Relaxed structures from a DFT study of C on In's site in free-standing monolayer InSe

They can include metastable forms and reference structures, such as a clean host or a free molecule. Learned potentials proposed many of the starting structures, and made any amorphous part.

A slab (CIn71Se72, net moment 1 μB), relaxed in HSE06:
144
Lattice="24.2335 0 0 -12.1167 20.9868 0 0 0 21" pbc="T T F"
Se 12.117 16.245 7.725
Se 3.989 2.393 7.849
Se 20.245 2.393 7.849
Se 10.083 12.78 7.831
Se 14.151 12.78 7.831
Se -8.053 16.278 7.765
Se -4.035 16.32 7.847
Se 4.035 16.32 7.847
Se 8.053 16.278 7.765
Se -6.061 19.816 7.813
Se 6.061 19.816 7.813
Se 8.058 2.329 7.886
Se 12.117 2.324 7.884
Se 16.175 2.329 7.886
Se -1.989 5.795 7.936
Se 1.989 5.795 7.936
Se 6.037 5.822 7.895
Se 10.089 5.81 7.879
Se 14.145 5.81 7.879
Se 18.196 5.822 7.895
Se -4.023 9.311 7.884
Se 0 9.309 7.913
Se 4.023 9.311 7.884
Se 8.064 9.298 7.861
Se 12.117 9.294 7.856
Se 16.169 9.298 7.861
Se -6.045 12.801 7.852
Se -2.014 12.82 7.87
Se 2.014 12.82 7.87
Se 6.045 12.801 7.852
Se 0 16.326 7.861
Se -10.166 19.805 7.946
Se -2.026 19.828 7.879
Se 2.026 19.828 7.879
Se 10.166 19.805 7.946
Se 0 2.188 8.245
In 4.039 0.035 9.007
In 20.194 0.035 9.007
In 10.1 17.385 9
In 14.134 17.385 9
In 6.027 3.487 9.138
In 10.09 3.482 9.136
In 14.144 3.482 9.136
In 18.206 3.487 9.138
In 8.067 6.976 9.133
In 12.117 6.969 9.125
In 16.167 6.976 9.133
In -2.017 10.494 9.144
In 2.017 10.494 9.144
In 6.051 10.473 9.119
In 10.091 10.457 9.102
In 14.143 10.457 9.102
In 18.182 10.473 9.119
In 12.117 13.949 9.051
In -4.038 13.988 9.107
In 0 13.995 9.122
In 4.038 13.988 9.107
In 8.073 13.973 9.077
In 16.161 13.973 9.077
In -6.078 17.478 9.063
In -2.022 17.487 9.113
In 2.022 17.487 9.114
In 6.078 17.478 9.063
In -4.063 20.978 9.121
In 0 20.982 9.138
In 4.063 20.978 9.121
In -4.013 6.985 9.156
In 0 6.99 9.207
In 4.013 6.985 9.156
In 2.058 3.519 9.311
In 22.176 3.519 9.311
In 12.117 20.826 9.411
C 12.117 20.235 11.52
In 3.936 0.109 11.78
In 20.298 0.109 11.78
In 10.148 17.37 11.782
In 14.085 17.37 11.781
In 6.008 3.482 11.943
In 10.086 3.476 11.935
In 14.148 3.476 11.935
In 18.225 3.482 11.943
In 8.066 6.975 11.932
In 12.117 6.968 11.925
In 16.167 6.975 11.931
In -2.025 10.522 11.943
In 2.025 10.522 11.943
In 6.065 10.5 11.918
In 10.092 10.459 11.9
In 14.142 10.459 11.9
In 18.168 10.5 11.918
In 12.117 13.935 11.854
In -4.053 14.013 11.906
In 0 14.015 11.922
In 4.053 14.013 11.906
In 8.093 14 11.882
In 16.14 14 11.882
In -6.109 17.501 11.863
In -2.033 17.498 11.911
In 2.033 17.499 11.911
In 6.109 17.501 11.863
In -4.116 20.98 11.925
In 0 20.982 11.939
In 4.116 20.98 11.925
In -4.019 7.014 11.956
In 0 7.022 12.012
In 4.019 7.014 11.956
In -1.931 3.519 12.104
In 1.931 3.52 12.104
Se -10.574 19.911 12.635
Se 10.574 19.911 12.635
Se 10.098 12.806 13.129
Se 14.135 12.805 13.129
Se -8.126 16.35 13.136
Se 8.126 16.35 13.136
Se 12.117 16.258 13.128
Se -4.086 16.359 13.14
Se 4.086 16.359 13.14
Se -6.232 19.834 13.102
Se 6.232 19.834 13.102
Se 0 2.301 13.228
Se 4.02 2.295 13.23
Se 8.051 2.318 13.178
Se 12.117 2.323 13.19
Se 16.182 2.318 13.178
Se 20.214 2.295 13.23
Se 6.046 5.819 13.187
Se 10.093 5.812 13.182
Se 14.141 5.812 13.182
Se 18.188 5.819 13.187
Se 8.076 9.317 13.173
Se 12.117 9.311 13.162
Se 16.157 9.317 13.173
Se -4.053 9.364 13.191
Se 0 9.39 13.21
Se 4.053 9.364 13.191
Se -6.081 12.85 13.151
Se -2.032 12.87 13.175
Se 2.032 12.87 13.176
Se 6.081 12.85 13.151
Se 0 16.352 13.168
Se -2.063 19.828 13.163
Se 2.063 19.828 13.163
Se -2.035 5.909 13.275
Se 2.035 5.909 13.275

A slab (CIn71Se72, net moment 1 μB), relaxed in HSE06:
144
Lattice="24.2335 0 0 -12.1167 20.9868 0 0 0 21" pbc="T T F"
Se 4.068 2.349 7.786
Se 20.167 2.348 7.786
Se -2.017 5.84 7.847
Se 2.017 5.841 7.846
Se -8.068 16.32 7.847
Se 8.067 16.32 7.846
Se 12.116 16.29 7.786
Se -6.05 19.813 7.846
Se 6.05 19.812 7.846
Se 8.085 2.328 7.901
Se 12.117 2.33 7.905
Se 16.15 2.327 7.902
Se 6.059 5.837 7.901
Se 10.098 5.829 7.907
Se 14.137 5.829 7.908
Se 18.176 5.836 7.902
Se -4.04 9.327 7.907
Se 0 9.329 7.895
Se 4.04 9.327 7.907
Se 8.077 9.328 7.904
Se 12.117 9.327 7.908
Se 16.157 9.328 7.905
Se -6.06 12.824 7.908
Se -2.019 12.825 7.899
Se 2.019 12.825 7.899
Se 6.059 12.824 7.907
Se 10.091 12.822 7.902
Se 14.143 12.821 7.902
Se -4.038 16.322 7.895
Se 0 16.322 7.899
Se 4.038 16.322 7.896
Se -2.019 19.822 7.908
Se 2.019 19.822 7.908
Se 0.001 2.219 8.068
Se -10.195 19.877 8.066
Se 10.196 19.877 8.071
In 4.074 0.042 9.076
In 20.158 0.041 9.078
In 2.074 3.509 9.078
In 6.049 3.492 9.126
In 18.186 3.491 9.127
In 22.161 3.507 9.078
In -4.024 6.988 9.148
In 0.001 6.985 9.126
In 4.025 6.989 9.148
In -8.077 14.007 9.148
In 8.077 14.007 9.148
In 12.117 14.003 9.127
In 10.115 17.436 9.079
In 14.118 17.438 9.076
In -6.068 17.494 9.126
In 6.068 17.494 9.127
In -4.052 20.978 9.148
In 4.053 20.977 9.149
In 12.117 0 9.164
In 10.1 3.496 9.158
In 14.135 3.496 9.159
In 8.078 6.998 9.158
In 12.117 6.995 9.162
In 16.156 6.998 9.158
In -6.059 10.493 9.164
In -2.017 10.494 9.153
In 2.017 10.494 9.153
In 6.059 10.493 9.163
In 10.095 10.492 9.158
In 14.139 10.492 9.158
In -4.037 13.992 9.153
In 0 13.991 9.154
In 4.037 13.992 9.153
In -2.02 17.487 9.153
In 2.019 17.486 9.154
In 0.002 0 9.538
C 0.004 -0.001 11.811
In 3.997 0.06 11.854
In 20.236 0.056 11.855
In 2.049 3.435 11.856
In 22.186 3.43 11.855
In 6.04 3.487 11.933
In 18.196 3.485 11.933
In 0.001 6.958 11.927
In 12.117 14.014 11.933
In -6.092 17.508 11.927
In 6.091 17.507 11.928
In 10.166 17.495 11.857
In 14.063 17.496 11.854
In 10.096 3.494 11.957
In 14.139 3.494 11.957
In -4.006 6.961 11.954
In 4.008 6.963 11.953
In 8.074 6.996 11.957
In 12.117 6.995 11.963
In 16.16 6.995 11.957
In -6.057 10.494 11.964
In -2.016 10.486 11.952
In 2.016 10.486 11.952
In 6.057 10.494 11.963
In 10.095 10.497 11.957
In 14.139 10.496 11.957
In -8.091 14.036 11.954
In -4.044 13.998 11.952
In 0 13.991 11.955
In 4.043 13.997 11.952
In 8.09 14.035 11.954
In -2.028 17.489 11.952
In 2.027 17.489 11.952
In -4.084 20.976 11.954
In 0 20.985 11.964
In 4.084 20.975 11.954
Se 0.003 1.867 12.724
Se -10.499 20.054 12.724
Se 10.5 20.052 12.721
Se 4.022 2.323 13.208
Se 8.06 2.328 13.191
Se 12.117 2.331 13.214
Se 16.175 2.328 13.191
Se 20.213 2.32 13.209
Se -1.983 5.738 13.181
Se 1.985 5.742 13.183
Se 6.047 5.816 13.19
Se 10.093 5.827 13.211
Se 14.141 5.827 13.211
Se 18.188 5.815 13.191
Se -4.03 9.305 13.199
Se 0 9.292 13.189
Se 4.03 9.306 13.199
Se 8.078 9.328 13.214
Se 12.117 9.333 13.211
Se 16.156 9.327 13.214
Se -6.073 12.844 13.199
Se -2.024 12.823 13.204
Se 2.023 12.823 13.204
Se 6.072 12.843 13.199
Se 10.103 12.843 13.19
Se 14.13 12.843 13.191
Se -4.071 16.341 13.189
Se -0.001 16.327 13.204
Se 4.069 16.34 13.189
Se 12.116 16.343 13.209
Se -8.139 16.4 13.181
Se 8.136 16.397 13.184
Se -6.155 19.835 13.181
Se -2.043 19.824 13.199
Se 2.042 19.824 13.199
Se 6.154 19.834 13.183

A slab (CIn71Se72, net moment 1 μB), relaxed in HSE06:
144
Lattice="24.2335 0 0 -12.1167 20.9868 0 0 0 21" pbc="T T F"
Se 12.117 16.244 7.719
Se 10.084 12.781 7.829
Se 14.153 12.782 7.831
Se -8.051 16.281 7.765
Se -4.033 16.322 7.847
Se 4.035 16.322 7.847
Se 8.054 16.282 7.767
Se -6.058 19.82 7.814
Se 6.06 19.819 7.812
Se 8.059 2.333 7.889
Se 12.118 2.327 7.887
Se 16.177 2.333 7.889
Se 3.99 2.395 7.853
Se 20.246 2.396 7.855
Se -1.988 5.799 7.941
Se 1.99 5.8 7.941
Se 6.037 5.824 7.898
Se 10.09 5.812 7.881
Se 14.147 5.812 7.882
Se 18.199 5.825 7.898
Se -4.021 9.314 7.887
Se 0.001 9.311 7.916
Se 4.024 9.314 7.886
Se 8.065 9.3 7.862
Se 12.118 9.295 7.857
Se 16.171 9.3 7.862
Se -6.044 12.804 7.851
Se -2.012 12.822 7.871
Se 2.015 12.822 7.872
Se 6.046 12.804 7.851
Se 0.001 16.329 7.863
Se -10.166 19.807 7.944
Se -2.024 19.831 7.88
Se 2.027 19.832 7.882
Se 10.167 19.809 7.944
Se 0.002 2.191 8.252
In 4.04 0.035 9.007
In 20.194 0.035 9.006
In 12.117 13.951 9.049
In 10.104 17.388 8.998
In 14.132 17.386 8.994
In 12.118 -0.002 9.141
In 6.028 3.49 9.142
In 10.091 3.485 9.139
In 14.146 3.485 9.14
In 18.207 3.49 9.143
In 8.068 6.978 9.135
In 12.118 6.971 9.127
In 16.169 6.978 9.136
In -6.05 10.477 9.12
In -2.015 10.497 9.147
In 2.018 10.497 9.146
In 6.053 10.477 9.12
In 10.092 10.458 9.102
In 14.144 10.458 9.103
In -8.071 13.975 9.077
In -4.037 13.991 9.108
In 0.001 13.998 9.123
In 4.039 13.991 9.108
In 8.074 13.975 9.076
In -6.076 17.481 9.064
In -2.021 17.49 9.115
In 2.024 17.49 9.115
In 6.078 17.481 9.064
In -4.061 20.982 9.122
In 4.065 20.982 9.122
In -4.013 6.989 9.161
In 0.001 6.993 9.213
In 4.015 6.989 9.16
In 2.06 3.523 9.314
In 22.177 3.523 9.314
In 12.118 20.827 9.411
C 12.118 20.234 11.518
In 3.938 0.11 11.779
In 20.296 0.11 11.779
In 10.154 17.373 11.779
In 14.083 17.37 11.776
In 6.009 3.484 11.947
In 10.087 3.48 11.938
In 14.15 3.479 11.939
In 18.226 3.485 11.948
In 8.067 6.978 11.933
In 12.118 6.971 11.926
In 16.169 6.978 11.934
In -6.065 10.505 11.918
In -2.024 10.526 11.945
In 2.026 10.525 11.945
In 6.067 10.505 11.918
In 10.093 10.461 11.9
In 14.143 10.462 11.9
In 12.117 13.938 11.852
In -4.052 14.016 11.906
In 0.001 14.018 11.923
In 4.054 14.016 11.906
In 8.095 14.002 11.881
In 16.142 14.003 11.881
In -6.108 17.505 11.863
In -2.032 17.502 11.912
In 2.036 17.501 11.912
In 6.109 17.505 11.863
In -4.114 20.984 11.926
In 0.001 20.984 11.942
In 4.118 20.984 11.927
In -4.019 7.019 11.961
In 0.001 7.026 12.018
In 4.021 7.019 11.96
In -1.929 3.526 12.108
In 1.932 3.526 12.107
Se -10.573 19.91 12.632
Se 10.574 19.914 12.632
Se 10.1 12.808 13.128
Se 14.136 12.809 13.128
Se 12.118 16.259 13.129
Se -8.127 16.354 13.133
Se -4.086 16.362 13.14
Se 4.088 16.361 13.141
Se 8.129 16.353 13.131
Se -6.23 19.837 13.103
Se 6.233 19.836 13.105
Se 0.002 2.32 13.245
Se 4.019 2.295 13.232
Se 8.052 2.321 13.181
Se 12.118 2.325 13.192
Se 16.184 2.32 13.182
Se 20.217 2.295 13.231
Se 6.047 5.822 13.19
Se 10.094 5.816 13.184
Se 14.142 5.815 13.184
Se 18.188 5.823 13.191
Se 8.078 9.32 13.173
Se 12.118 9.315 13.162
Se 16.158 9.321 13.174
Se -4.053 9.37 13.193
Se 0.001 9.395 13.214
Se 4.056 9.37 13.193
Se -6.08 12.855 13.152
Se -2.031 12.874 13.177
Se 2.034 12.874 13.177
Se 6.083 12.855 13.152
Se 0.001 16.356 13.168
Se -2.063 19.831 13.165
Se 2.065 19.831 13.164
Se -2.036 5.915 13.281
Se 2.038 5.915 13.28

A slab (CIn71Se72, charge -1), relaxed in HSE06:
144
Lattice="24.2335 0 0 -12.1167 20.9868 0 0 0 21" pbc="T T F"
Se 12.117 16.275 7.746
Se 3.99 2.393 7.841
Se 20.243 2.393 7.841
Se 10.088 12.799 7.838
Se 14.145 12.799 7.838
Se -8.074 16.298 7.786
Se -4.043 16.33 7.849
Se 4.043 16.33 7.849
Se 8.074 16.298 7.786
Se -6.069 19.819 7.818
Se 6.069 19.819 7.818
Se 8.056 2.333 7.877
Se 12.117 2.329 7.873
Se 16.177 2.333 7.877
Se -1.991 5.804 7.917
Se 1.991 5.804 7.917
Se 6.038 5.829 7.882
Se 10.089 5.816 7.868
Se 14.145 5.816 7.868
Se 18.195 5.829 7.882
Se -4.025 9.32 7.873
Se 0 9.32 7.898
Se 4.025 9.32 7.873
Se 8.068 9.311 7.854
Se 12.117 9.304 7.85
Se 16.166 9.311 7.854
Se -6.052 12.815 7.851
Se -2.017 12.83 7.864
Se 2.017 12.83 7.864
Se 6.052 12.815 7.851
Se 0 16.334 7.855
Se -10.171 19.825 7.919
Se -2.028 19.834 7.873
Se 2.028 19.834 7.873
Se 10.171 19.825 7.92
Se 0 2.176 8.214
In 4.012 0.03 9.019
In 20.221 0.03 9.019
In 6.017 3.488 9.127
In 10.085 3.485 9.123
In 14.148 3.485 9.123
In 18.217 3.488 9.127
In -4.01 6.987 9.141
In 4.01 6.987 9.141
In 8.064 6.985 9.12
In 12.117 6.978 9.113
In 16.169 6.985 9.12
In -6.052 10.487 9.11
In -2.018 10.501 9.131
In 2.018 10.501 9.131
In 6.052 10.487 9.11
In 10.093 10.476 9.098
In 14.14 10.476 9.098
In -8.079 13.999 9.087
In -4.044 13.999 9.104
In 0 14.003 9.114
In 4.044 13.999 9.104
In 8.079 13.999 9.087
In 12.117 13.99 9.063
In 10.124 17.445 9.053
In 14.11 17.446 9.054
In -6.098 17.484 9.077
In -2.027 17.492 9.107
In 2.027 17.492 9.107
In 6.098 17.484 9.077
In -4.076 20.978 9.114
In 0 20.985 9.127
In 4.076 20.978 9.115
In 0 6.992 9.186
In 2.032 3.506 9.28
In 22.202 3.506 9.28
In 12.117 20.802 9.495
C 12.117 19.748 11.38
In 3.877 0.088 11.796
In 20.357 0.088 11.796
In 10.178 17.457 11.825
In 14.055 17.458 11.825
In 6.001 3.484 11.93
In 10.081 3.478 11.921
In 14.152 3.478 11.921
In 18.233 3.484 11.93
In -4.016 7.012 11.94
In 4.016 7.012 11.94
In 8.065 6.984 11.917
In 12.117 6.976 11.912
In 16.169 6.984 11.917
In -6.062 10.506 11.907
In -2.024 10.525 11.93
In 2.024 10.525 11.93
In 6.062 10.506 11.908
In 10.095 10.477 11.894
In 14.139 10.477 11.894
In -8.093 14.02 11.891
In -4.056 14.02 11.903
In 0 14.02 11.913
In 4.056 14.02 11.903
In 8.093 14.02 11.891
In 12.117 13.98 11.866
In -6.133 17.495 11.879
In -2.037 17.502 11.904
In 2.037 17.502 11.904
In 6.133 17.496 11.879
In -4.133 20.978 11.917
In 0 20.983 11.927
In 4.133 20.978 11.917
In 0 7.021 11.991
In -1.926 3.509 12.076
In 1.926 3.509 12.076
Se -10.571 19.927 12.635
Se 10.572 19.927 12.634
Se -6.074 12.844 13.147
Se 6.074 12.844 13.147
Se 10.101 12.811 13.128
Se 14.133 12.81 13.128
Se -4.079 16.361 13.137
Se 4.079 16.361 13.137
Se -6.233 19.841 13.097
Se 6.233 19.841 13.097
Se 0 2.304 13.221
Se 4.021 2.312 13.216
Se 8.05 2.323 13.164
Se 12.117 2.329 13.174
Se 16.183 2.323 13.164
Se 20.212 2.312 13.216
Se 6.048 5.829 13.172
Se 10.092 5.817 13.166
Se 14.142 5.817 13.166
Se 18.186 5.829 13.172
Se 8.077 9.323 13.16
Se 12.117 9.314 13.152
Se 16.157 9.323 13.16
Se -4.049 9.363 13.177
Se 0 9.39 13.194
Se 4.049 9.363 13.177
Se -2.03 12.87 13.165
Se 2.03 12.87 13.165
Se -8.112 16.329 13.161
Se 8.112 16.329 13.161
Se 12.117 16.27 13.162
Se 0 16.357 13.158
Se -2.063 19.835 13.15
Se 2.063 19.835 13.15
Se -2.031 5.908 13.254
Se 2.031 5.908 13.254

A slab (CIn71Se72, charge -1), relaxed in HSE06:
144
Lattice="24.2335 0 0 -12.1167 20.9868 0 0 0 21" pbc="T T F"
Se 12.117 16.267 7.74
Se 3.99 2.389 7.842
Se 20.243 2.389 7.843
Se 10.088 12.794 7.839
Se 14.145 12.794 7.84
Se -8.07 16.29 7.783
Se 8.068 16.29 7.783
Se -6.069 19.816 7.821
Se 6.067 19.816 7.822
Se 8.056 2.329 7.882
Se 12.117 2.325 7.879
Se 16.177 2.329 7.882
Se -1.99 5.799 7.922
Se 1.989 5.799 7.922
Se 6.037 5.825 7.888
Se 10.089 5.812 7.873
Se 14.144 5.812 7.873
Se 18.195 5.824 7.889
Se -4.025 9.314 7.879
Se -0.001 9.315 7.905
Se 4.023 9.314 7.878
Se 8.067 9.305 7.857
Se 12.116 9.299 7.853
Se 16.166 9.305 7.858
Se -6.051 12.809 7.854
Se -2.017 12.825 7.869
Se 2.015 12.825 7.868
Se 6.05 12.808 7.853
Se -4.043 16.325 7.852
Se -0.001 16.329 7.859
Se 4.041 16.325 7.851
Se -10.17 19.819 7.918
Se -2.028 19.83 7.877
Se 2.027 19.83 7.877
Se 10.168 19.819 7.92
Se 0 2.167 8.222
In 4.011 0.027 9.023
In 20.22 0.027 9.024
In 10.119 17.435 9.043
In 14.113 17.436 9.043
In 6.015 3.482 9.131
In 10.085 3.481 9.129
In 14.148 3.481 9.129
In 18.218 3.482 9.132
In -4.009 6.981 9.147
In 4.008 6.982 9.146
In 8.064 6.981 9.125
In 12.116 6.974 9.118
In 16.168 6.981 9.126
In -6.053 10.481 9.114
In -2.018 10.497 9.137
In 2.017 10.497 9.137
In 6.051 10.481 9.113
In 10.093 10.472 9.1
In 14.14 10.472 9.1
In -8.079 13.993 9.088
In -4.045 13.995 9.109
In -0.001 13.999 9.118
In 4.043 13.994 9.107
In 8.077 13.992 9.088
In 12.116 13.986 9.064
In -6.097 17.48 9.078
In -2.028 17.488 9.111
In 2.026 17.488 9.111
In 6.095 17.48 9.079
In -4.076 20.974 9.119
In -0.001 20.98 9.133
In 4.075 20.974 9.119
In -0.001 6.987 9.193
In 2.032 3.5 9.284
In 22.201 3.5 9.284
In 12.117 20.787 9.497
C 12.117 19.735 11.384
In 3.878 0.091 11.799
In 20.354 0.092 11.801
In 10.18 17.45 11.815
In 14.049 17.455 11.815
In 5.999 3.48 11.934
In 10.081 3.474 11.927
In 14.152 3.474 11.927
In 18.233 3.48 11.935
In -4.015 7.007 11.946
In 4.014 7.007 11.946
In 8.065 6.981 11.922
In 12.116 6.972 11.917
In 16.168 6.981 11.923
In -6.063 10.502 11.912
In -2.025 10.521 11.936
In 2.024 10.521 11.935
In 6.062 10.502 11.911
In 10.094 10.473 11.896
In 14.138 10.473 11.897
In -8.094 14.017 11.892
In -4.058 14.016 11.908
In -0.001 14.016 11.918
In 4.056 14.015 11.906
In 8.092 14.016 11.892
In 12.116 13.977 11.867
In -6.136 17.492 11.88
In -2.038 17.498 11.908
In 2.037 17.498 11.908
In 6.133 17.492 11.881
In -4.133 20.974 11.921
In -0.001 20.979 11.933
In 4.132 20.974 11.921
In 0 7.017 11.997
In -1.925 3.503 12.081
In 1.924 3.504 12.081
Se -10.567 19.921 12.633
Se 10.566 19.917 12.63
Se -6.076 12.841 13.15
Se 6.074 12.84 13.149
Se 10.101 12.807 13.129
Se 14.132 12.808 13.129
Se -4.082 16.359 13.14
Se 4.079 16.357 13.14
Se -6.235 19.838 13.099
Se 6.233 19.838 13.1
Se 0 2.299 13.232
Se 4.021 2.311 13.224
Se 8.049 2.319 13.168
Se 12.116 2.325 13.18
Se 16.183 2.32 13.169
Se 20.212 2.312 13.225
Se 6.048 5.825 13.176
Se 10.092 5.813 13.171
Se 14.141 5.813 13.172
Se 18.185 5.825 13.177
Se 8.077 9.32 13.164
Se 12.116 9.311 13.155
Se 16.155 9.32 13.165
Se -4.051 9.359 13.182
Se -0.001 9.387 13.2
Se 4.049 9.359 13.181
Se -2.031 12.867 13.17
Se 2.029 12.867 13.17
Se -8.118 16.327 13.157
Se 8.114 16.325 13.158
Se 12.116 16.268 13.162
Se -0.001 16.353 13.163
Se -2.065 19.831 13.156
Se 2.063 19.83 13.155
Se -2.031 5.903 13.26
Se 2.031 5.903 13.26

A slab (CIn71Se72, charge +1), relaxed in rev-vdW-DF2:
144
Lattice="24.2958 0 0 -12.1479 21.0408 0 0 0 21" pbc="T T F"
Se 4.089 2.361 7.732
Se 20.206 2.361 7.731
Se 12.148 16.318 7.731
Se -2.025 5.863 7.8
Se 2.025 5.863 7.799
Se -8.084 16.357 7.8
Se 8.083 16.356 7.799
Se -6.059 19.863 7.798
Se 6.059 19.863 7.8
Se 8.111 2.337 7.865
Se 12.148 2.336 7.873
Se 16.185 2.337 7.866
Se 10.125 5.846 7.877
Se 14.171 5.846 7.877
Se 6.079 5.856 7.865
Se 18.217 5.856 7.867
Se 12.148 9.35 7.877
Se -4.052 9.353 7.874
Se 0 9.357 7.854
Se 4.052 9.353 7.874
Se 8.097 9.352 7.872
Se 16.199 9.352 7.873
Se 10.116 12.849 7.866
Se 14.18 12.848 7.865
Se -6.074 12.855 7.874
Se -2.023 12.859 7.864
Se 2.024 12.859 7.864
Se 6.074 12.856 7.874
Se -4.044 16.362 7.853
Se 0 16.364 7.864
Se 4.044 16.362 7.853
Se -2.022 19.873 7.874
Se 2.022 19.873 7.874
Se 0 2.211 8.056
Se -10.234 19.936 8.054
Se 10.234 19.936 8.057
In 4.102 0.05 9.044
In 20.193 0.051 9.045
In 2.095 3.529 9.045
In 22.2 3.527 9.044
In 10.14 17.462 9.043
In 14.154 17.464 9.044
In 6.077 3.509 9.123
In 18.219 3.509 9.124
In -4.041 7.012 9.146
In 0 7.012 9.114
In 4.041 7.011 9.145
In -8.097 14.035 9.144
In 8.097 14.035 9.145
In 12.148 14.024 9.124
In -6.075 17.535 9.113
In 6.075 17.534 9.114
In -4.056 21.035 9.144
In 4.055 21.035 9.145
In 12.148 0.003 9.169
In 10.131 3.509 9.165
In 14.165 3.509 9.166
In 8.104 7.019 9.165
In 12.148 7.014 9.171
In 16.192 7.019 9.166
In -2.022 10.524 9.155
In 2.022 10.524 9.155
In 6.077 10.519 9.169
In 10.122 10.513 9.165
In 14.174 10.513 9.165
In 18.219 10.519 9.169
In -4.045 14.028 9.154
In 0 14.027 9.157
In 4.045 14.028 9.154
In -2.023 17.53 9.154
In 2.023 17.53 9.154
In 0.001 0.001 9.546
C 0 0.001 11.827
In 4.031 0.108 11.827
In 20.266 0.109 11.828
In 2.109 3.437 11.828
In 22.187 3.436 11.827
In 10.226 17.496 11.826
In 14.069 17.498 11.827
In 6.076 3.508 11.939
In 18.221 3.508 11.941
In 0 6.976 11.92
In 12.149 14.026 11.94
In -6.107 17.553 11.919
In 6.107 17.553 11.92
In 12.148 0.001 11.978
In 10.127 3.505 11.972
In 14.169 3.505 11.972
In -4.019 6.973 11.96
In 4.019 6.973 11.959
In 8.099 7.018 11.972
In 12.148 7.014 11.98
In 16.197 7.018 11.973
In -6.074 10.521 11.979
In -2.02 10.513 11.962
In 2.02 10.513 11.961
In 6.075 10.52 11.978
In 10.12 10.518 11.972
In 14.176 10.519 11.972
In -4.053 14.035 11.961
In 0 14.027 11.965
In 4.053 14.035 11.961
In -8.119 14.073 11.958
In 8.119 14.074 11.959
In -2.034 17.533 11.961
In 2.033 17.534 11.961
In -4.099 21.036 11.958
In 4.1 21.035 11.959
Se 0 1.829 12.75
Se 10.564 20.126 12.749
Se -10.563 20.127 12.751
Se 8.081 2.333 13.241
Se 16.215 2.333 13.241
Se -1.974 5.72 13.209
Se 1.975 5.72 13.21
Se 6.061 5.832 13.241
Se 18.235 5.832 13.242
Se -4.036 9.32 13.245
Se 0 9.303 13.233
Se 4.036 9.32 13.243
Se -6.095 12.887 13.244
Se 6.095 12.886 13.243
Se 10.128 12.876 13.24
Se 14.168 12.876 13.241
Se -4.092 16.39 13.232
Se 4.091 16.389 13.232
Se -8.182 16.471 13.207
Se 8.182 16.471 13.209
Se -6.206 19.891 13.209
Se -2.059 19.876 13.243
Se 2.059 19.876 13.244
Se 6.207 19.891 13.209
Se 4.046 2.336 13.26
Se 12.148 2.336 13.269
Se 20.25 2.336 13.263
Se 10.117 5.841 13.264
Se 14.178 5.841 13.265
Se 8.097 9.353 13.269
Se 12.148 9.358 13.264
Se 16.199 9.353 13.269
Se -2.03 12.856 13.251
Se 2.03 12.855 13.251
Se 0 16.372 13.251
Se 12.148 16.369 13.261
